Relaxed crystal structures

RbGeCl2F (P21/m), relaxed in r2SCAN+rVV10:
{"group": "P2_1/m", "cell": {"a": 5.369, "b": 7.369, "c": 7.853, "beta": 110.41}, "sites": [["Rb", "2e", 0.1454, 0.25, 0.2993], ["Ge", "2e", 0.4934, 0.25, 0.9077], ["Cl", "4f", 0.3494, 0.0157, 0.6908], ["F", "2e", 0.1862, 0.25, 0.9542]]}

RbClF2 (P4/mmm), relaxed in r2SCAN+rVV10:
{"group": "P4/mmm", "cell": {"a": 3.687, "c": 6.27}, "sites": [["Rb", "1a", 0, 0, 0], ["Cl", "1d", 0.5, 0.5, 0.5], ["F", "2h", 0.5, 0.5, 0.2006]]}

RbGeCl3 (P-3m1), relaxed in r2SCAN+rVV10:
{"group": "P-3m1", "cell": {"a": 6.892, "c": 7.638}, "sites": [["Rb", "2d", "1/3", "2/3", 0.8644], ["Ge", "2d", "1/3", "2/3", 0.3861], ["Cl", "6i", 0.1704, 0.3408, 0.2267]]}

GeCl4 (I-43m), relaxed in r2SCAN+rVV10:
{"group": "I-43m", "cell": {"a": 6.931}, "sites": [["Ge", "2a", 0, 0, 0], ["Cl", "8c", 0.1761, 0.1761, 0.1761]]}

Ge3Cl4F4 (C2), relaxed in r2SCAN+rVV10:
{"group": "C2", "cell": {"a": 18.87, "b": 5.016, "c": 5.029, "beta": 88.69}, "sites": [["Ge", "2a", 0, 0, 0], ["Ge", "4c", 0.2088, 0.7365, 0.2501], ["Cl", "4c", 0.0671, 0.2393, 0.2327], ["Cl", "4c", 0.0667, 0.7602, 0.7545], ["F", "4c", 0.2689, 0.9754, 0.0618], ["F", "4c", 0.2842, 0.6033, 0.4233]]}

RbClF2 (R-3m), relaxed in r2SCAN:
{"group": "R-3m", "cell": {"a": 4.656, "c": 16.521}, "sites": [["Cl", "3a", 0, 0, 0], ["Rb", "3b", 0, 0, 0.5], ["F", "6c", 0, 0, 0.1132]]}

RbClF4 (I4/mcm), relaxed in r2SCAN+rVV10:
{"group": "I4/mcm", "cell": {"a": 6.242, "c": 11.131}, "sites": [["Rb", "4a", 0, 0, 0.25], ["Cl", "4d", 0, 0.5, 0], ["F", "16l", 0.1457, 0.6457, 0.115]]}

RbClF6 (R-3), relaxed in r2SCAN+rVV10:
{"group": "R-3", "cell": {"a": 7.418, "c": 7.318}, "sites": [["Cl", "3a", 0, 0, 0], ["Rb", "3b", 0, 0, 0.5], ["F", "18f", 0.0545, 0.2177, 0.1435]]}

RbClF4 (P4/m), relaxed in r2SCAN:
{"group": "P4/m", "cell": {"a": 5.501, "c": 3.889}, "sites": [["Cl", "1a", 0, 0, 0], ["Rb", "1d", 0.5, 0.5, 0.5], ["F", "4j", 0.2728, 0.1848, 0]]}

Rb3Cl2F5 (P-3m1), relaxed in r2SCAN:
{"group": "P-3m1", "cell": {"a": 4.487, "c": 14.244}, "sites": [["Rb", "1a", 0, 0, 0], ["Rb", "2d", "1/3", "2/3", 0.5954], ["Cl", "2d", "1/3", "2/3", 0.204], ["F", "2d", "1/3", "2/3", 0.0726], ["F", "2d", "1/3", "2/3", 0.3355], ["F", "1b", 0, 0, 0.5]]}

RbClF2 (R-3m), relaxed in r2SCAN+rVV10:
{"group": "R-3m", "cell": {"a": 4.639, "c": 16.048}, "sites": [["Cl", "3a", 0, 0, 0], ["Rb", "3b", 0, 0, 0.5], ["F", "6c", 0, 0, 0.1163]]}
